Relaxed structures: Fm-3m SrTe(100) on Fm-3m MgO(100)

2 cells of SrTe(100) on 5 of MgO(100), with [010] along [01-3]; the film is strained by −0.9% and −0.9% in the plane and +0.5% along its normal. The learned potential PET-MAD placed the film on the substrate, for up to three pairs of terminations. DFT then relaxed up to 6 Å on each side of the interface, with the rest of the substrate held and the rest of the film rigid, and the same atoms of each slab alone.

The interface (45 Mg, 45 O, 12 Sr and 12 Te atoms), relaxed in r2SCAN+rVV10:
114
Lattice="2.9591 5.9181 0 -5.9181 2.9591 0 0 0 50.4" pbc="T T F"
O -1.482 1.479 6.871
Mg -2.962 2.959 6.887
Mg -0.003 2.959 6.887
O -4.441 4.438 6.871
O -1.482 4.438 6.871
O 1.477 4.438 6.871
Mg -2.962 5.918 6.887
Mg -0.003 5.918 6.887
Mg 2.956 5.918 6.887
O -1.482 7.397 6.871
Mg -1.482 1.479 8.975
O -2.962 2.958 8.994
O -0.003 2.959 8.994
Mg -4.441 4.439 8.975
Mg -1.482 4.439 8.975
Mg 1.477 4.439 8.975
O -2.962 5.918 8.994
O -0.003 5.918 8.994
O 2.956 5.918 8.994
Mg -1.482 7.397 8.975
O -1.481 1.479 11.087
Mg -2.961 2.959 11.07
Mg -0.002 2.959 11.07
O -4.44 4.438 11.087
O -1.481 4.438 11.087
O 1.478 4.438 11.087
Mg -2.961 5.918 11.07
Mg -0.002 5.918 11.07
Mg 2.957 5.918 11.07
O -1.481 7.397 11.087
O 0 0 13.17
Mg -1.48 1.48 13.17
O -2.959 2.959 13.17
O 0 2.959 13.17
Mg -4.439 4.439 13.17
Mg -1.48 4.439 13.17
Mg 1.48 4.439 13.17
O -2.959 5.918 13.17
O 0 5.918 13.17
Mg -1.48 7.398 13.17
Mg 0 0 15.262
O -1.48 1.48 15.262
Mg -2.959 2.959 15.262
Mg 0 2.959 15.262
O -4.439 4.439 15.262
O -1.48 4.439 15.262
O 1.48 4.439 15.262
Mg -2.959 5.918 15.262
Mg 0 5.918 15.262
O -1.48 7.398 15.262
O 0 0 17.355
Mg -1.48 1.48 17.355
O -2.959 2.959 17.355
O 0 2.959 17.355
Mg -4.439 4.439 17.355
Mg -1.48 4.439 17.355
Mg 1.48 4.439 17.355
O -2.959 5.918 17.355
O 0 5.918 17.355
Mg -1.48 7.398 17.355
Mg -2.959 5.918 19.448
Mg -0.001 0 19.455
O -1.48 1.479 19.455
Mg -2.958 2.959 19.454
Mg 0 2.958 19.455
O -4.441 4.435 19.457
O -1.476 4.436 19.457
O 1.476 4.44 19.457
Mg 0 5.919 19.454
O -1.477 7.401 19.457
Mg -1.479 1.479 21.549
O -2.959 5.918 21.504
O -0.009 0.018 21.573
O -2.949 2.941 21.573
O -0.018 2.949 21.574
Mg -4.45 4.435 21.557
Mg -1.476 4.427 21.557
Mg 1.476 4.449 21.556
O 0.018 5.927 21.572
Mg -1.469 7.401 21.555
Mg -2.959 5.919 23.512
O -1.513 4.439 23.636
O 1.512 4.438 23.635
O -4.437 4.471 23.639
O -1.479 7.365 23.632
Mg -2.993 2.976 23.703
Mg 0.018 2.993 23.707
Mg -0.019 5.883 23.698
Mg -2.924 8.857 23.703
O -1.48 1.477 23.993
Sr -1.485 1.454 26.721
Te -4.448 2.927 26.858
Te -0.004 4.409 26.858
Sr -2.967 5.883 27.019
Te -1.488 1.447 30.172
Sr -4.448 2.926 30.196
Sr -0.008 4.405 30.196
Te -2.967 5.884 30.246
Sr -1.488 1.446 33.544
Te -4.447 2.925 33.544
Te -0.008 4.405 33.544
Sr -2.968 5.884 33.544
Te -1.488 1.446 36.901
Sr -4.447 2.925 36.901
Sr -0.008 4.405 36.901
Te -2.968 5.884 36.901
Te -4.443 2.926 40.215
Te -0.004 4.406 40.215
Sr -1.482 1.447 40.259
Sr -2.961 5.885 40.259
Sr -4.441 2.924 43.479
Sr -0.002 4.403 43.479
Te -1.483 1.445 43.611
Te -2.963 5.883 43.611

The strained slab of Fm-3m SrTe(100) alone (12 Sr and 12 Te atoms), relaxed in r2SCAN+rVV10:
24
Lattice="2.9591 5.9181 0 -5.9181 2.9591 0 0 0 30.24" pbc="T T F"
Te -4.449 2.917 6.732
Te -0.01 4.397 6.733
Sr -1.488 1.437 6.863
Sr -2.969 5.875 6.864
Te -1.492 1.439 10.126
Sr -4.45 2.918 10.082
Sr -0.011 4.397 10.082
Te -2.972 5.877 10.126
Sr -1.494 1.439 13.441
Te -4.453 2.919 13.441
Te -0.015 4.398 13.441
Sr -2.974 5.878 13.441
Te -1.494 1.439 16.798
Sr -4.453 2.919 16.798
Sr -0.015 4.398 16.798
Te -2.974 5.878 16.798
Te -4.449 2.92 20.111
Te -0.01 4.399 20.111
Sr -1.488 1.44 20.155
Sr -2.967 5.879 20.155
Sr -4.447 2.917 23.376
Sr -0.009 4.396 23.376
Te -1.489 1.438 23.508
Te -2.969 5.877 23.508
